Relaxed structures from a DFT study of gaseous c-C5HF7; name: 1,3,3,4,4,5,5-heptafluorocyclopentene

They can include metastable forms and fragments. An ion may have rearranged or come apart. Learned potentials proposed many of the starting structures.

The neutral form of the molecule with SMILES C1=C(F)C(F)(F)C(F)(F)C1(F)F (5 C, 7 F and 1 H atoms, singlet), relaxed in ωB97X-D3(BJ):
13
pbc="F F F"
C 0.736 1.164 -0.286
C -0.571 1.105 -0.536
F -1.337 2.07 -1.015
C -1.196 -0.242 -0.254
F -1.432 -0.925 -1.401
F -2.359 -0.148 0.419
C -0.08 -0.946 0.583
F -0.338 -0.764 1.894
F 0.004 -2.259 0.331
C 1.224 -0.168 0.206
F 1.895 -0.841 -0.766
F 2.057 -0.062 1.268
H 1.397 2.016 -0.442

The cation of the molecule with SMILES C1=C(F)C(F)(F)C(F)(F)C1(F)F (5 C, 7 F and 1 H atoms, charge +1, doublet), relaxed in ωB97X-D3(BJ):
13
pbc="F F F"
C 0.921 0.981 -0.457
C -0.389 0.87 -0.985
F -0.893 1.657 -1.835
C -1.149 -0.347 -0.416
F -1.013 -1.336 -1.311
F -2.423 -0.072 -0.191
C -0.319 -0.644 0.883
F -0.781 0.172 1.846
F -0.374 -1.911 1.248
C 1.136 -0.173 0.523
F 1.776 -1.133 -0.172
F 1.839 0.194 1.584
H 1.669 1.741 -0.719

The anion of the molecule with SMILES C1=C(F)C(F)(F)C(F)(F)C1(F)F (5 C, 7 F and 1 H atoms, charge -1, doublet), relaxed in ωB97X-D3(BJ):
13
pbc="F F F"
C 0.748 1.162 -0.272
C -0.677 1.207 -0.344
F -1.303 1.963 -1.342
C -1.21 -0.165 -0.193
F -1.435 -0.819 -1.392
F -2.412 -0.284 0.475
C -0.074 -0.9 0.573
F -0.285 -0.802 1.915
F -0.034 -2.228 0.288
C 1.219 -0.131 0.179
F 1.934 -0.906 -0.767
F 2.115 -0.115 1.248
H 1.415 2.02 -0.368

The neutral form of the molecule with SMILES F[C]1C(F)=CC(F)(F)C1(F)F (5 C, 6 F and 1 H atoms, doublet), relaxed in ωB97X-D3(BJ):
12
pbc="F F F"
F -2.199 -1.341 -0.269
C -1.129 -0.579 -0.194
C -0.974 0.686 -0.738
F -1.929 1.289 -1.425
C 0.263 1.227 -0.482
C 1.063 0.247 0.315
F 2.189 -0.137 -0.334
F 1.453 0.755 1.509
C 0.108 -0.994 0.533
F 0.645 -2.128 0.029
F -0.123 -1.216 1.847
H 0.632 2.192 -0.793

The cation of the molecule with SMILES F[C]1C(F)=CC(F)(F)C1(F)F (5 C, 6 F and 1 H atoms, charge +1, singlet), relaxed in ωB97X-D3(BJ):
12
pbc="F F F"
F 2.058 -1.321 0.606
C 1.096 -0.582 0.275
C 1.214 0.726 -0.225
F 2.353 1.323 -0.405
C -0.031 1.221 -0.472
C -1.131 0.223 -0.139
F -1.827 -0.058 -1.239
F -1.927 0.732 0.799
C -0.363 -1.043 0.388
F -0.546 -2.111 -0.381
F -0.638 -1.319 1.657
H -0.258 2.21 -0.863

The anion of the molecule with SMILES F[C]1C(F)=CC(F)(F)C1(F)F (5 C, 6 F and 1 H atoms, charge -1, singlet), relaxed in ωB97X-D3(BJ):
12
pbc="F F F"
F -1.685 -1.974 0.148
C -1.042 -0.752 0.351
C -1.187 0.268 -0.593
F -2.355 0.445 -1.24
C -0.106 1.095 -0.798
C 0.933 0.592 0.114
F 2.209 0.504 -0.41
F 1.112 1.396 1.234
C 0.416 -0.815 0.588
F 1.036 -1.798 -0.165
F 0.824 -1.093 1.874
H -0.156 2.132 -1.102

The neutral form of the molecule with SMILES FC1=[C]C(F)(F)C(F)(F)C1(F)F (5 C and 7 F atoms, doublet), relaxed in ωB97X-D3(BJ):
12
pbc="F F F"
F 1.965 0.778 1.796
C 0.954 0.3 1.104
C 0.039 -0.575 1.455
C -0.997 -0.85 0.425
F -1.239 -2.157 0.225
F -2.175 -0.252 0.705
C -0.35 -0.191 -0.858
F -1.261 0.413 -1.628
F 0.265 -1.145 -1.575
C 0.72 0.807 -0.307
F 0.238 2.068 -0.295
F 1.842 0.803 -1.046

The cation of the molecule with SMILES FC1=[C]C(F)(F)C(F)(F)C1(F)F (5 C and 7 F atoms, charge +1, singlet), relaxed in ωB97X-D3(BJ):
12
pbc="F F F"
F 1.39 0.06 1.93
C 0.8 0.143 0.815
C -0.395 -0.337 0.346
C -1.395 -1.095 0.945
F -1.333 -1.487 2.144
F -2.437 -1.442 0.329
C -0.197 0.269 -1.052
F -1.079 1.205 -1.381
F -0.084 -0.622 -2.03
C 1.193 0.835 -0.517
F 1.27 2.151 -0.437
F 2.267 0.321 -1.092

The anion of the molecule with SMILES FC1=[C]C(F)(F)C(F)(F)C1(F)F (5 C and 7 F atoms, charge -1, singlet), relaxed in ωB97X-D3(BJ):
12
pbc="F F F"
F 2.427 -1.289 -0.006
C 1.116 -0.889 0.038
C 0.071 -1.669 0.29
C -1.089 -0.744 0.15
F -2.031 -0.872 1.144
F -1.777 -0.961 -1.026
C -0.573 0.729 0.135
F -1.247 1.559 -0.701
F -0.654 1.279 1.375
C 0.916 0.555 -0.259
F 1.73 1.408 0.439
F 1.109 0.894 -1.579
